Relaxed structures from a DFT study of interstitial O near the interface of SiO2 on Si3N4

They can include metastable forms and reference structures, such as a clean host or a free molecule. Learned potentials proposed many of the starting structures, and made any amorphous part.

A periodic cell (H11N81O76Si97, charge +2), relaxed in r2SCAN:
265
Lattice="11.3 0 0 0 11.3 0 0.0291 0.0511 25.4063" pbc="T T T"
O 6.314 10.139 0.118
Si 6.884 8.619 0.225
N 1.815 6.481 0.316
Si 3.232 9.741 0.295
O 10.514 10.589 0.345
O 8.988 5.925 0.377
N 10.741 7.872 0.424
Si 9.659 2.249 0.685
O 4.992 5.926 0.789
N 4.198 8.369 0.796
O 11.108 2.949 0.938
N 1.691 9.279 0.865
Si 1.175 2.015 1.053
Si 6.128 4.806 1.077
N 3.796 11.155 1.079
N 8.32 3.092 1.266
Si 3.495 3.834 1.304
Si 5.531 10.913 1.264
Si 10.029 6.622 1.394
N 6.289 1.04 1.602
O 2.576 2.545 1.67
N 5.101 3.515 1.715
N 6.643 7.963 1.814
N 9.294 0.879 1.861
Si 1.548 6.137 1.933
Si 10.643 11.126 1.899
N 11.228 5.511 1.972
Si 7.795 1.594 2.063
N 0.696 0.888 2.227
N 2.744 4.977 2.321
Si 5.045 8.416 2.347
N 7.123 5.282 2.423
Si 1.328 9.192 2.562
Si 5.541 2.161 2.705
Si 8.057 3.893 2.772
N 5.226 10.052 2.787
Si 7.417 6.925 2.925
N 9.172 7.104 2.893
H 10.3 9.053 2.95
N 11.011 9.775 2.884
Si 3.783 11.018 2.866
N 1.498 7.54 3.057
N 7.096 2.551 3.399
Si 11.007 4.608 3.412
H 3.671 6.841 3.419
N 2.41 10.181 3.508
N 4.333 1.262 3.62
N 0.91 3.431 3.726
N 9.521 3.841 3.696
N 4.414 7.48 3.659
Si 0.735 1.708 3.824
Si 2.412 4.246 3.824
H 9.726 1.738 4.06
N 10.516 1.306 4.51
Si 9.69 6.705 4.517
N 11.187 5.977 4.621
N 6.852 7.349 4.569
N 2.424 5.654 4.738
Si 1.356 6.906 4.689
N 1.987 1.153 4.899
N 3.476 3.529 4.965
Si 3.551 1.871 5.069
H 7.477 2.436 5.131
N 8.499 5.527 5.139
Si 5.258 7.205 5.117
Si 1.921 10.729 5.076
Si 9.092 3.982 5.411
N 0.395 10.448 5.742
Si 10.361 0.332 5.84
N 9.296 7.774 5.831
N 8.115 2.677 5.91
Si 7.82 6.819 5.9
Si 3.32 4.966 5.95
N 4.854 5.693 6.025
N 1.856 7.673 6.195
H 5.564 10.729 6.156
H 10.976 4.857 6.319
N 3.049 10.148 6.267
N 8.995 10.697 6.292
N 5.078 8.298 6.502
N 10.273 4.182 6.604
N 4.181 1.541 6.669
Si 3.358 8.509 6.753
Si 9.353 9.083 6.861
Si 4.343 11.123 6.852
N 10.811 0.84 7.409
N 2.31 5.098 7.413
Si 5.805 5.269 7.394
N 7.021 6.544 7.373
Si 0.474 10.667 7.448
Si 7.463 2.48 7.461
N 6.06 3.544 7.539
Si 1.838 6.75 7.71
N 7.742 9.158 7.732
Si 8.042 10.883 7.732
N 6.849 0.836 7.81
Si 6.358 8.136 7.765
N 10.815 9.302 7.935
Si 4.679 2.564 8.039
Si 10.254 3.779 8.223
N 3.171 7.669 8.281
N 1.679 0.259 8.415
N 0.57 3.132 8.411
N 8.88 2.74 8.499
Si 0.516 1.482 8.571
N 4.336 10.803 8.565
Si 1.977 4.005 8.7
N 4.913 5.482 8.846
N 0.602 6.936 8.935
N 3.255 2.954 8.991
Si 5.729 0.393 9.112
N 8.855 11.204 9.249
Si 0.256 8.582 9.253
Si 4.3 6.982 9.36
N 5.637 8.083 9.353
Si 2.822 10.852 9.486
Si 9.255 1.546 9.644
N 5.316 1.938 9.603
N 10.191 4.861 9.554
H 5.362 4.984 9.609
H 9.268 5.129 9.866
N 1.723 9.513 9.898
N 10.961 1.351 10.144
N 1.673 4.811 10.208
Si 0.215 5.735 10.178
N 6.419 10.638 10.236
Si 3.862 2.263 10.477
Si 5.768 9.126 10.653
Si 7.957 11.166 10.694
N 10.784 8.755 10.8
N 3.347 0.593 10.935
N 8.249 1.583 11.026
N 3.741 6.593 10.965
H 8.699 7.106 11.016
Si 2.896 5.073 11.354
Si 0.99 9.314 11.408
N 4.213 9.33 11.46
Si 11.134 0.764 11.665
N 3.723 3.546 11.742
Si 9.891 7.602 11.721
N 11.084 6.307 11.794
O 6.736 8.69 11.916
Si 3.465 7.908 12.019
Si 4.076 10.899 12.234
N 0.705 10.772 12.282
N 1.823 8.154 12.395
N 8.337 10.785 12.355
Si 8.578 1.218 12.641
O 2.207 5.55 12.774
N 10.266 1.582 12.868
Si 1.03 6.671 12.916
Si 7 9.897 12.992
N 5.663 11.038 12.961
O 5.771 4.386 13.29
N 5.363 6.692 13.275
N 9.566 8.325 13.258
H 9.896 9.283 13.273
Si 4.373 3.513 13.384
O 3.035 10.914 13.5
N 4.421 7.422 13.608
O 7.501 1.711 13.742
O 4.82 2.019 13.76
O 7.822 6.556 13.863
Si 1.468 10.736 13.851
Si 6.037 1.021 14.032
Si 6.514 5.616 14.061
O 1.028 3.053 14.15
Si 11.172 1.929 14.274
O 0.642 6.876 14.486
Si 8.432 7.979 14.494
O 0.682 0.571 14.649
N 7.233 9.279 14.604
O 3.397 3.91 14.656
O 1.238 9.416 14.709
O 10.116 2.338 15.38
Si 2.051 3.326 15.422
Si 4.313 7.896 15.385
O 4.645 9.454 15.398
O 6.116 0.355 15.507
O 6.731 4.995 15.523
Si 1.294 8.001 15.471
O 2.828 7.514 15.751
Si 6.134 10.05 15.786
O 9.074 7.865 15.97
O 5.485 7.118 16.147
O 2.302 1.895 16.194
O 1.286 4.349 16.452
Si 6.382 5.906 16.816
O 10.325 5.805 16.87
O 0.699 8.232 16.934
Si 10.136 2.033 16.969
O 8.668 1.474 17.247
O 0.028 1.019 17.317
Si 9.248 6.928 17.305
Si 1.633 0.91 17.368
O 6.216 9.863 17.393
O 1.906 10.581 17.403
Si 0.037 4.695 17.486
O 7.723 6.382 17.551
O 5.424 5.048 17.721
O 10.419 3.397 17.752
Si 1.17 9.287 18.115
O 4.672 2.713 18.342
Si 7.908 1.758 18.64
O 7.244 3.237 18.628
O 2.25 1.554 18.711
O 9.709 7.63 18.683
Si 5.806 10.72 18.743
O 4.328 0.082 18.798
O 6.749 0.697 18.806
Si 5.749 3.851 18.761
O 11.086 9.816 18.766
O 0.529 5.193 18.919
Si 3.808 1.593 19.141
O 2.075 8.425 19.17
Si 9.985 8.954 19.598
O 9.008 1.483 19.77
O 8.552 9.652 19.826
O 6.016 9.823 20.068
O 5.67 4.611 20.167
O 3.822 6.593 20.192
Si 0.72 5.012 20.524
Si 2.494 7.504 20.478
O 3.907 2.123 20.656
O 1.826 3.837 20.678
O 1.312 6.476 20.949
Si 7.383 9.858 20.954
Si 4.807 5.632 21.084
O 10.642 8.812 21.075
Si 8.952 1.014 21.322
O 10.648 4.573 21.32
Si 3.106 3.26 21.491
O 7.659 11.34 21.596
O 10.246 0.113 21.657
O 2.882 8.509 21.693
O 5.797 6.544 21.95
O 3.95 4.567 21.963
O 8.934 2.449 22.07
O 7.332 8.693 22.063
Si 10.866 10.015 22.176
O 1.143 10.326 22.393
Si 10.047 3.565 22.49
O 2.643 2.454 22.784
Si 6.825 7.373 22.88
O 11.282 2.663 22.986
Si 2.206 9.244 22.958
O 8.096 6.439 23.262
O 10.147 9.487 23.513
Si 1.402 2.924 23.674
O 1.446 4.609 23.732
O 9.376 4.322 23.756
O 1.291 8.171 23.77
O 3.687 6.542 23.977
O 3.251 9.843 24.052
N 6.124 7.765 24.389
Si 8.338 5.351 24.451
Si 2.546 5.499 24.549
H 9.574 1.778 24.733
O 1.515 1.864 24.9
O 6.919 4.759 25.018
Si 4.705 7.162 25.119
Si 9.972 9.275 25.097
O 3.36 4.233 25.162
O 8.457 8.878 25.349
Si 1.092 8.001 25.362

A periodic cell (H11N81O76Si97, charge +1, net moment 1 μB), relaxed in r2SCAN:
265
Lattice="11.3 0 0 0 11.3 0 0.0291 0.0511 25.4063" pbc="T T T"
O 6.313 10.146 0.119
Si 6.884 8.626 0.225
N 1.812 6.484 0.318
Si 3.228 9.744 0.293
O 10.514 10.595 0.341
O 8.988 5.931 0.372
N 10.737 7.877 0.421
Si 9.654 2.254 0.685
O 4.998 5.932 0.785
N 4.197 8.374 0.794
O 11.104 2.953 0.934
N 1.688 9.281 0.866
Si 1.172 2.02 1.05
Si 6.132 4.81 1.074
N 3.793 11.158 1.077
N 8.319 3.099 1.272
Si 3.494 3.838 1.304
Si 5.528 10.919 1.265
Si 10.025 6.628 1.395
N 6.287 1.044 1.603
O 2.575 2.548 1.663
N 5.101 3.52 1.712
N 6.643 7.969 1.812
N 9.29 0.881 1.855
Si 1.544 6.14 1.935
Si 10.64 11.131 1.897
N 11.223 5.513 1.972
Si 7.793 1.6 2.067
N 0.694 0.893 2.223
N 2.74 4.979 2.319
Si 5.044 8.419 2.347
N 7.123 5.286 2.422
Si 1.326 9.195 2.564
Si 5.537 2.165 2.706
Si 8.056 3.898 2.78
N 5.223 10.056 2.785
Si 7.414 6.93 2.927
N 9.17 7.11 2.891
N 11.008 9.779 2.879
Si 3.778 11.023 2.867
H 10.296 9.058 2.952
N 1.494 7.543 3.057
N 7.093 2.556 3.401
Si 11.004 4.613 3.417
H 3.665 6.848 3.418
N 2.406 10.187 3.506
N 4.33 1.268 3.616
N 0.907 3.434 3.721
N 9.519 3.844 3.704
N 4.414 7.481 3.655
Si 0.732 1.71 3.825
Si 2.409 4.25 3.826
H 9.728 1.764 4.085
N 10.515 1.304 4.51
Si 9.685 6.711 4.52
N 11.182 5.981 4.619
N 6.847 7.354 4.566
N 2.422 5.658 4.735
Si 1.353 6.91 4.694
N 1.987 1.156 4.893
N 3.472 3.533 4.963
Si 3.55 1.875 5.073
H 7.476 2.443 5.147
N 8.493 5.534 5.135
Si 5.253 7.207 5.121
Si 1.918 10.732 5.082
Si 9.091 3.993 5.425
N 0.394 10.452 5.745
Si 10.362 0.335 5.849
N 9.292 7.78 5.827
N 8.117 2.686 5.92
Si 7.814 6.828 5.901
Si 3.314 4.972 5.955
N 4.851 5.694 6.021
N 1.847 7.678 6.192
H 5.56 10.732 6.155
H 10.967 4.876 6.345
N 3.05 10.15 6.26
N 8.994 10.701 6.29
N 5.072 8.301 6.495
N 10.264 4.2 6.622
N 4.184 1.544 6.663
Si 3.352 8.512 6.755
Si 9.35 9.088 6.864
Si 4.341 11.126 6.855
N 10.813 0.844 7.413
N 2.303 5.101 7.409
Si 5.797 5.274 7.401
N 7.014 6.549 7.369
Si 7.464 2.484 7.474
N 6.06 3.551 7.54
Si 0.472 10.667 7.458
Si 1.83 6.754 7.716
N 7.734 9.161 7.721
Si 8.037 10.886 7.733
N 6.846 0.84 7.805
Si 6.349 8.14 7.77
N 10.808 9.3 7.934
Si 4.681 2.565 8.044
Si 10.258 3.779 8.242
N 3.163 7.676 8.275
N 1.682 0.26 8.413
N 0.577 3.133 8.412
N 8.883 2.738 8.509
Si 0.52 1.483 8.581
N 4.33 10.806 8.562
Si 1.985 4.012 8.712
N 4.899 5.496 8.843
N 0.592 6.933 8.934
N 3.26 2.954 8.985
Si 5.726 0.391 9.114
N 8.853 11.199 9.243
N 5.624 8.092 9.345
Si 0.242 8.58 9.263
Si 4.283 6.995 9.376
Si 2.818 10.849 9.501
N 5.321 1.938 9.598
N 10.206 4.852 9.574
H 5.331 4.989 9.61
Si 9.254 1.536 9.653
H 9.29 5.086 9.931
N 1.699 9.517 9.89
N 10.96 1.344 10.147
N 1.702 4.822 10.212
Si 0.233 5.73 10.196
N 6.418 10.628 10.223
Si 3.872 2.276 10.485
Si 5.742 9.127 10.66
Si 7.954 11.148 10.694
N 10.773 8.744 10.81
N 3.346 0.603 10.932
N 8.248 1.564 11.029
N 3.738 6.618 10.968
H 8.7 7.077 10.985
Si 2.932 5.092 11.379
Si 0.994 9.291 11.413
N 4.183 9.34 11.439
Si 11.127 0.745 11.669
N 3.773 3.567 11.727
Si 9.873 7.577 11.719
N 11.084 6.303 11.799
O 6.711 8.671 11.906
Si 3.509 7.895 12.1
Si 4.072 10.895 12.234
N 0.701 10.757 12.28
N 8.331 10.757 12.345
N 1.828 8.147 12.391
Si 8.57 1.189 12.646
O 2.17 5.517 12.767
N 10.26 1.566 12.87
Si 1.04 6.669 12.921
N 5.661 11.016 12.949
Si 6.986 9.872 12.99
O 6 4.095 13.319
N 9.49 8.249 13.259
Si 4.459 3.504 13.363
N 4.944 6.231 13.435
H 9.906 9.168 13.366
O 3.026 10.9 13.494
N 4.376 7.43 13.608
O 7.495 1.665 13.748
O 4.753 1.945 13.697
O 7.617 6.558 13.869
Si 1.464 10.722 13.851
Si 6.011 1.008 14.016
O 1.047 3.039 14.13
Si 6.365 5.508 14.063
Si 11.183 1.925 14.265
O 0.673 6.874 14.497
Si 8.326 7.918 14.482
O 0.682 0.564 14.647
O 3.445 3.876 14.637
N 7.213 9.291 14.608
O 1.226 9.413 14.717
Si 4.347 7.925 15.297
O 10.135 2.349 15.376
Si 2.088 3.32 15.388
O 4.624 9.5 15.431
O 6.093 0.375 15.505
Si 1.342 7.995 15.478
O 6.654 4.967 15.563
O 2.872 7.561 15.793
Si 6.114 10.067 15.782
O 9.019 7.814 15.943
O 2.31 1.889 16.183
O 5.512 7.192 16.153
O 1.306 4.342 16.424
Si 6.346 5.942 16.806
O 10.329 5.799 16.867
O 0.708 8.225 16.934
Si 10.15 2.04 16.962
O 8.676 1.498 17.247
O 0.031 1.014 17.314
Si 9.222 6.904 17.284
Si 1.639 0.913 17.355
O 6.251 9.901 17.394
O 1.911 10.585 17.411
Si 0.061 4.697 17.459
O 7.712 6.35 17.562
O 10.452 3.396 17.753
O 5.391 5.128 17.773
Si 1.174 9.283 18.103
O 4.669 2.752 18.338
Si 7.906 1.796 18.63
O 7.239 3.273 18.608
O 2.252 1.569 18.698
O 9.693 7.63 18.658
Si 5.817 10.75 18.727
O 4.337 0.111 18.779
O 6.751 0.734 18.826
Si 5.745 3.895 18.751
O 11.089 9.81 18.761
O 0.555 5.196 18.898
Si 3.811 1.618 19.121
O 2.073 8.433 19.179
Si 9.977 8.946 19.573
O 9.004 1.52 19.769
O 8.55 9.658 19.816
O 6.011 9.852 20.06
O 5.678 4.6 20.192
O 3.823 6.592 20.197
Si 0.722 5.014 20.502
Si 2.494 7.504 20.471
O 3.905 2.131 20.648
O 1.822 3.836 20.68
O 1.311 6.475 20.944
Si 7.38 9.87 20.938
Si 4.807 5.631 21.085
O 10.623 8.807 21.063
Si 8.953 1.024 21.309
O 10.648 4.574 21.302
Si 3.107 3.263 21.485
O 7.665 0.047 21.592
O 10.247 0.118 21.642
O 2.883 8.501 21.698
O 3.942 4.573 21.969
O 5.791 6.547 21.959
O 8.936 2.451 22.078
O 7.321 8.704 22.053
Si 10.857 10.013 22.156
O 1.135 10.317 22.381
Si 10.048 3.574 22.477
O 2.645 2.458 22.782
Si 6.822 7.386 22.873
O 11.283 2.674 22.982
Si 2.2 9.241 22.953
O 8.095 6.455 23.261
O 10.145 9.494 23.504
Si 1.403 2.93 23.668
O 9.378 4.338 23.742
O 1.445 4.614 23.736
O 1.286 8.172 23.772
O 3.686 6.549 23.98
O 3.241 9.847 24.05
Si 8.339 5.362 24.444
N 6.123 7.775 24.387
Si 2.546 5.505 24.55
H 9.566 1.79 24.731
O 1.511 1.871 24.896
O 6.923 4.764 25.014
Si 4.707 7.169 25.117
Si 9.973 9.281 25.089
O 3.363 4.24 25.162
O 8.456 8.888 25.345
Si 1.089 8.004 25.363

A periodic cell (H11N81O76Si97), relaxed in r2SCAN:
265
Lattice="11.3 0 0 0 11.3 0 0.0291 0.0511 25.4063" pbc="T T T"
O 6.315 10.135 0.126
Si 6.895 8.618 0.228
N 1.809 6.45 0.317
Si 3.242 9.717 0.294
O 10.524 10.591 0.334
O 8.987 5.912 0.382
N 10.745 7.856 0.415
Si 9.644 2.237 0.679
O 5.003 5.911 0.791
N 4.203 8.351 0.801
N 1.694 9.261 0.846
O 11.103 2.926 0.913
Si 1.173 1.999 1.061
Si 6.131 4.787 1.086
N 3.794 11.137 1.078
N 8.322 3.091 1.287
Si 3.492 3.818 1.325
Si 5.527 10.906 1.275
Si 10.025 6.618 1.399
N 6.283 1.033 1.617
O 2.569 2.532 1.687
N 5.099 3.503 1.732
N 9.273 0.86 1.83
N 6.646 7.962 1.809
Si 1.536 6.122 1.938
Si 10.632 11.125 1.895
N 11.213 5.498 1.982
Si 7.79 1.591 2.076
N 0.688 0.877 2.224
N 2.73 4.963 2.323
N 7.12 5.277 2.425
Si 5.047 8.406 2.353
Si 1.32 9.187 2.549
Si 5.533 2.148 2.728
Si 8.05 3.89 2.795
N 5.22 10.043 2.792
Si 7.408 6.923 2.929
N 9.163 7.119 2.876
H 10.287 9.04 2.93
N 10.999 9.76 2.851
Si 3.772 11.01 2.879
N 1.483 7.536 3.041
N 7.091 2.545 3.411
Si 10.986 4.62 3.443
H 3.638 6.85 3.404
N 2.391 10.179 3.497
N 4.322 1.257 3.636
N 4.401 7.464 3.643
N 0.885 3.435 3.73
N 9.501 3.848 3.731
Si 0.714 1.709 3.824
Si 2.39 4.248 3.838
H 9.736 1.905 4.078
N 10.466 1.31 4.435
Si 9.667 6.734 4.51
N 6.819 7.38 4.545
N 11.164 6.002 4.623
N 2.416 5.674 4.72
Si 1.343 6.925 4.691
N 1.965 1.153 4.887
N 3.438 3.532 4.981
Si 3.528 1.87 5.098
N 8.451 5.567 5.086
Si 5.233 7.196 5.114
Si 1.884 10.73 5.074
H 7.427 2.466 5.199
Si 9.035 4.036 5.449
N 0.32 10.447 5.658
Si 10.277 0.347 5.77
N 9.258 7.807 5.798
Si 7.787 6.857 5.881
N 8.069 2.729 5.958
Si 3.301 4.995 5.953
N 4.864 5.665 5.994
N 1.83 7.722 6.17
N 3.054 10.168 6.225
N 8.901 10.731 6.236
H 10.847 5.021 6.38
H 5.521 10.693 6.432
N 5.044 8.28 6.485
N 4.159 1.562 6.688
N 10.162 4.327 6.66
Si 3.338 8.541 6.743
Si 9.274 9.123 6.829
Si 4.248 11.159 6.975
N 10.731 0.884 7.307
N 2.267 5.195 7.366
Si 5.797 5.282 7.401
N 7.003 6.567 7.351
Si 0.36 10.673 7.367
Si 7.46 2.508 7.543
N 6.056 3.56 7.636
Si 1.796 6.823 7.71
N 7.682 9.189 7.683
Si 7.97 10.922 7.723
Si 6.324 8.155 7.765
N 6.788 0.898 7.903
N 10.726 9.31 7.882
Si 4.655 2.585 8.088
N 1.629 0.247 8.16
N 0.569 3.19 8.279
Si 10.231 3.82 8.252
N 3.134 7.734 8.279
Si 0.521 1.524 8.414
N 8.909 2.734 8.518
Si 1.938 4.098 8.636
N 4.192 10.883 8.696
N 4.892 5.558 8.808
N 3.252 3.129 8.896
N 0.546 6.965 8.915
Si 5.646 0.418 9.218
Si 0.144 8.615 9.242
N 8.878 11.173 9.166
Si 4.288 7.046 9.35
N 5.617 8.157 9.343
Si 2.577 10.976 9.469
Si 9.383 1.474 9.593
N 10.179 4.895 9.59
H 5.255 5.011 9.581
N 5.088 1.901 9.715
N 1.559 9.592 9.824
N 11.065 1.314 9.978
H 9.371 4.785 10.185
N 1.678 4.859 10.175
Si 0.211 5.767 10.202
N 6.463 10.685 10.25
Si 3.561 2.348 10.439
N 2.39 1.046 10.709
Si 5.764 9.202 10.678
Si 8.043 11.153 10.654
N 10.73 8.705 10.812
N 3.791 6.592 10.944
N 8.415 1.546 10.989
H 8.682 7.023 11.148
Si 2.919 5.101 11.334
Si 0.606 0.919 11.391
Si 0.965 9.285 11.391
N 4.181 9.453 11.377
N 3.709 3.579 11.719
N 11.11 6.265 11.842
Si 9.9 7.543 11.777
O 6.825 8.733 11.877
Si 3.518 7.934 11.969
N 8.577 10.703 12.243
N 1.828 8.09 12.267
N 0.873 10.715 12.262
Si 8.991 1.123 12.519
N 10.697 1.586 12.633
O 2.257 5.528 12.767
Si 1.105 6.661 12.923
Si 7.294 9.865 12.994
Si 4.492 9.952 13.07
N 5.908 10.914 13.133
O 5.546 4.875 13.211
Si 4.494 3.61 13.315
N 9.649 8.211 13.349
N 4.507 8.192 13.355
H 10.155 9.081 13.476
O 5.319 2.242 13.58
O 7.889 1.555 13.656
O 3.236 10.786 13.668
Si 1.623 10.661 13.796
O 7.635 6.69 13.863
Si 6.348 1.07 13.963
Si 0.061 1.852 14.162
Si 6.15 6.056 14.158
O 1.07 3.11 14.268
N 4.987 7.295 14.363
O 0.893 6.846 14.536
O 0.985 0.59 14.591
O 3.524 3.761 14.647
Si 8.466 7.939 14.556
O 1.234 9.383 14.674
N 7.487 9.375 14.663
O 10.178 1.991 15.237
O 6.349 0.531 15.509
Si 2.182 3.293 15.455
Si 1.454 8.031 15.508
O 6.381 5.386 15.603
O 4.9 9.604 15.646
Si 4.557 8.017 15.827
Si 6.414 10.221 15.813
O 2.98 7.824 16.007
O 9.077 7.75 16.039
O 2.422 1.876 16.259
O 1.497 4.359 16.515
Si 10.232 1.892 16.842
O 10.464 5.778 16.881
O 0.711 8.225 16.928
O 5.501 7.426 17.006
Si 6.368 6.048 17.069
O 0.135 0.935 17.314
O 8.77 1.404 17.282
Si 1.744 0.851 17.373
Si 0.158 4.627 17.434
Si 9.335 6.831 17.353
O 6.63 10.078 17.422
O 2.017 10.521 17.437
O 10.522 3.322 17.498
O 7.857 6.217 17.675
O 5.521 5.016 17.915
Si 1.253 9.227 18.109
O 4.83 2.663 18.431
O 2.368 1.472 18.735
Si 8.077 1.764 18.691
O 7.424 3.247 18.69
O 9.818 7.558 18.726
O 4.494 0.052 18.771
O 11.196 9.768 18.817
Si 6.01 10.772 18.761
Si 5.905 3.796 18.866
O 0.53 5.021 18.939
O 6.878 0.783 19.033
Si 3.926 1.534 19.159
O 2.148 8.333 19.164
Si 10.094 8.886 19.616
O 9.202 1.476 19.803
O 8.669 9.599 19.86
O 6.14 9.808 20.058
O 3.889 6.484 20.205
O 5.803 4.489 20.318
Si 0.759 4.917 20.529
Si 2.561 7.409 20.46
O 3.963 2.039 20.696
O 1.86 3.741 20.716
O 1.368 6.384 20.92
Si 7.487 9.816 20.963
Si 4.869 5.543 21.123
O 10.732 8.75 21.108
Si 9.064 0.974 21.338
O 10.688 4.522 21.355
Si 3.154 3.178 21.512
O 7.786 11.286 21.623
O 10.362 0.085 21.685
O 2.934 8.41 21.693
O 3.977 4.498 21.996
O 5.81 6.508 21.992
O 8.976 2.398 22.111
O 7.38 8.652 22.076
Si 10.949 9.97 22.184
O 1.228 10.273 22.396
Si 10.078 3.526 22.521
O 2.682 2.393 22.817
Si 6.849 7.347 22.894
Si 2.267 9.166 22.948
O 11.311 2.625 23.024
O 8.114 6.406 23.276
O 10.202 9.461 23.516
Si 1.44 2.887 23.689
O 1.477 4.573 23.733
O 9.392 4.292 23.777
O 1.323 8.118 23.762
O 3.702 6.519 23.991
O 3.299 9.779 24.048
N 6.14 7.755 24.396
Si 8.347 5.32 24.465
Si 2.561 5.475 24.56
H 9.535 1.783 24.724
O 1.546 1.833 24.918
O 6.924 4.731 25.024
Si 4.721 7.15 25.126
Si 9.99 9.269 25.096
O 3.375 4.212 25.178
O 8.466 8.888 25.332
Si 1.099 7.975 25.354
